Relaxed structures: monolayer PtTe2 on NiSi2(110)

The learned potential PET-MAD placed the sheet on the contact. DFT then relaxed the sheet and the contact's outer planes.

The sheet on a slab of the contact (Ni20Pt6Si40Te12), relaxed in r2SCAN+rVV10:
78
Lattice="3.9586 0 0 0 20.5694 0 0 0 27.3614" pbc="T T F"
Si 0 0 7.071
Ni 1.979 1.286 7.141
Si 0 2.571 7.071
Si 0 5.142 7.071
Ni 1.979 6.428 7.141
Si 0 7.713 7.071
Si 0 10.285 7.071
Ni 1.979 11.57 7.141
Si 0 12.856 7.071
Si 0 15.427 7.071
Ni 1.979 16.713 7.141
Si 0 17.998 7.071
Si 1.979 0 8.978
Si 1.979 2.571 8.978
Si 1.979 5.142 8.978
Si 1.979 7.713 8.978
Si 1.979 10.285 8.978
Si 1.979 12.856 8.978
Si 1.979 15.427 8.978
Si 1.979 17.998 8.978
Ni 0 3.857 9.072
Ni 0 8.999 9.072
Ni 0 14.142 9.072
Ni 0 19.284 9.072
Si 0 0 10.942
Ni 1.979 1.286 10.933
Si 0 2.571 10.942
Si 0 5.142 10.942
Ni 1.979 6.428 10.933
Si 0 7.713 10.942
Si 0 10.285 10.942
Ni 1.979 11.57 10.933
Si 0 12.856 10.942
Si 0 15.427 10.942
Ni 1.979 16.713 10.933
Si 0 17.998 10.942
Ni 0 3.857 12.822
Ni 0 8.999 12.822
Ni 0 14.142 12.822
Ni 0 19.284 12.822
Si 1.979 0 12.894
Si 1.979 2.571 12.894
Si 1.979 5.142 12.894
Si 1.979 7.713 12.894
Si 1.979 10.285 12.894
Si 1.979 12.856 12.894
Si 1.979 15.427 12.894
Si 1.979 17.998 12.894
Ni 1.925 1.307 14.788
Si 3.863 2.614 14.792
Si 0.085 5.093 14.809
Ni 2.029 6.404 14.777
Si 0.021 7.719 14.8
Si 0.024 10.282 14.776
Ni 2.031 11.595 14.789
Si 0.094 12.902 14.79
Si 3.867 15.381 14.808
Ni 1.923 16.691 14.777
Si 3.933 18.008 14.801
Si 3.932 20.561 14.779
Te 0.979 2.221 17.337
Te 2.76 5.74 17.293
Te 2.932 12.503 17.323
Te 1.157 16.027 17.292
Te 0.936 9.187 17.387
Te 2.972 19.476 17.401
Pt 2.885 3.438 18.703
Pt 0.795 6.874 18.733
Pt 1.028 13.72 18.693
Pt 3.12 17.159 18.736
Pt 0.971 0.01 18.844
Pt 2.94 10.294 18.831
Te 0.869 4.578 20.125
Te 3.042 14.856 20.118
Te 2.925 1.206 20.217
Te 2.769 7.978 20.176
Te 0.987 11.486 20.204
Te 1.146 18.26 20.183

The sheet on a slab of the contact (Ni24Pt6Si48Te12), relaxed in r2SCAN+rVV10:
90
Lattice="3.9586 0 0 0 20.5694 0 0 0 29.3018" pbc="T T F"
Si 1.979 0 7.061
Si 1.979 2.571 7.061
Ni 0 3.857 7.092
Si 1.979 5.142 7.061
Si 1.979 7.713 7.061
Ni 0 8.999 7.092
Si 1.979 10.285 7.061
Si 1.979 12.856 7.061
Ni 0 14.142 7.092
Si 1.979 15.427 7.061
Si 1.979 17.998 7.061
Ni 0 19.284 7.092
Si 0 0 8.929
Si 0 2.571 8.929
Si 0 5.142 8.929
Si 0 7.713 8.929
Si 0 10.285 8.929
Si 0 12.856 8.929
Si 0 15.427 8.929
Si 0 17.998 8.929
Ni 1.979 1.286 9.081
Ni 1.979 6.428 9.081
Ni 1.979 11.57 9.081
Ni 1.979 16.713 9.081
Si 1.979 0 10.948
Si 1.979 2.571 10.948
Ni 0 3.857 10.858
Si 1.979 5.142 10.948
Si 1.979 7.713 10.948
Ni 0 8.999 10.858
Si 1.979 10.285 10.948
Si 1.979 12.856 10.948
Ni 0 14.142 10.858
Si 1.979 15.427 10.948
Si 1.979 17.998 10.948
Ni 0 19.284 10.858
Si 0 0 12.798
Si 0 2.571 12.798
Si 0 5.142 12.798
Si 0 7.713 12.798
Si 0 10.285 12.798
Si 0 12.856 12.798
Si 0 15.427 12.798
Si 0 17.998 12.798
Ni 1.979 1.286 12.886
Ni 1.979 6.428 12.886
Ni 1.979 11.57 12.886
Ni 1.979 16.713 12.886
Ni 0 3.857 14.663
Ni 0 8.999 14.663
Ni 0 14.142 14.663
Ni 0 19.284 14.663
Si 1.979 0 14.83
Si 1.979 2.571 14.83
Si 1.979 5.142 14.83
Si 1.979 7.713 14.83
Si 1.979 10.285 14.83
Si 1.979 12.856 14.83
Si 1.979 15.427 14.83
Si 1.979 17.998 14.83
Ni 1.922 1.309 16.732
Si 3.868 2.628 16.671
Si 0.077 5.085 16.684
Ni 2.033 6.404 16.724
Si 0.02 7.736 16.682
Si 0.028 10.26 16.671
Ni 2.034 11.595 16.732
Si 0.088 12.914 16.671
Si 3.877 15.37 16.684
Ni 1.922 16.689 16.723
Si 3.936 18.021 16.682
Si 3.929 20.543 16.671
Te 2.781 5.734 19.243
Te 1.155 16.018 19.243
Te 1.033 2.163 19.265
Te 2.903 12.447 19.263
Te 0.952 9.16 19.388
Te 2.982 19.445 19.389
Pt 2.926 3.398 20.624
Pt 1.008 13.681 20.622
Pt 0.83 6.842 20.706
Pt 3.105 17.127 20.707
Pt 2.935 10.261 20.811
Pt 0.999 20.546 20.812
Te 0.917 4.52 22.058
Te 3.017 14.803 22.057
Te 2.959 1.188 22.168
Te 2.803 7.939 22.156
Te 0.975 11.472 22.166
Te 1.133 18.224 22.157
